Relaxed structures: R-3m KYS2(0001) on R-3m RbTmS2(0001)

2 cells of KYS2(0001) on 2 of RbTmS2(0001), with [11-20] along [11-20]; the film is strained by −1.1% and −1.1% in the plane and +0.9% along its normal. The learned potential PET-MAD placed the film on the substrate, for up to three pairs of terminations. DFT then relaxed up to 6 Å on each side of the interface, with the rest of the substrate held and the rest of the film rigid, and the same atoms of each slab alone.

The interface (6 K, 6 Rb, 24 S, 6 Tm and 6 Y atoms), relaxed in r2SCAN+rVV10:
48
Lattice="-1.9909 3.4483 0 -5.9726 -3.4483 0 0 0 57.6" pbc="T T F"
Rb -4.003 -0.012 6.609
S -1.996 -1.15 8.677
S -5.975 -1.148 8.695
Tm -4.003 -2.309 10.194
Tm -1.981 1.154 10.164
S -3.973 0.008 11.688
S -0.014 -0.006 11.689
Rb -5.973 -1.149 14.011
Rb -1.991 -1.149 14.011
S -3.982 -2.299 16.361
S -1.991 1.149 16.361
Tm -3.982 0 17.814
Tm 0 0 17.814
S -5.973 -1.149 19.267
S -1.991 -1.149 19.267
Rb -3.982 -2.299 21.616
Rb -1.991 1.149 21.616
S -3.974 0.003 23.981
S -1.996 3.443 23.973
Tm -5.972 -1.152 25.425
Tm -3.978 2.299 25.44
S -5.985 1.139 26.875
S -1.974 1.157 26.902
Rb -3.978 -0.006 29.162
K -0.004 -0.003 29.163
S -5.99 -1.167 31.414
S -3.967 2.299 31.444
Y -5.975 1.14 32.923
Y -1.989 1.142 32.943
S -7.957 -0.005 34.442
S -3.989 -0.012 34.431
K -5.972 -1.158 36.598
K -3.981 2.29 36.598
S -5.973 1.139 38.763
S -1.991 1.139 38.763
Y -3.981 -0.009 40.266
Y -1.99 3.44 40.266
S -5.971 -1.158 41.77
S -3.981 2.29 41.77
K -5.972 1.14 43.933
K -1.99 1.14 43.933
S -3.968 -0.001 46.072
S -2.007 3.431 46.074
Y -5.958 -1.151 47.561
Y -3.999 2.277 47.601
S -5.974 1.141 49.067
S -1.986 1.144 49.096
K -7.939 0.001 50.949

The strained slab of R-3m KYS2(0001) alone (6 K, 12 S and 6 Y atoms), relaxed in r2SCAN+rVV10:
24
Lattice="-1.9909 3.4483 0 -5.9726 -3.4483 0 0 0 34.56" pbc="T T F"
K -2.006 3.424 6.622
S -5.97 -1.163 8.439
S -3.979 2.286 8.464
Y -5.949 1.148 9.938
Y -2.006 1.126 9.97
S -7.948 -0.006 11.454
S -3.99 -0.02 11.458
K -5.969 -1.163 13.614
K -3.978 2.286 13.614
S -5.97 1.135 15.779
S -1.988 1.135 15.779
Y -3.978 -0.013 17.282
Y -1.987 3.435 17.282
S -5.968 -1.162 18.786
S -3.978 2.286 18.786
K -5.969 1.136 20.949
K -1.987 1.136 20.949
S -3.965 -0.005 23.088
S -2.003 3.426 23.09
Y -5.955 -1.155 24.577
Y -3.996 2.273 24.617
S -5.971 1.137 26.083
S -1.983 1.139 26.112
K -7.936 -0.003 27.965
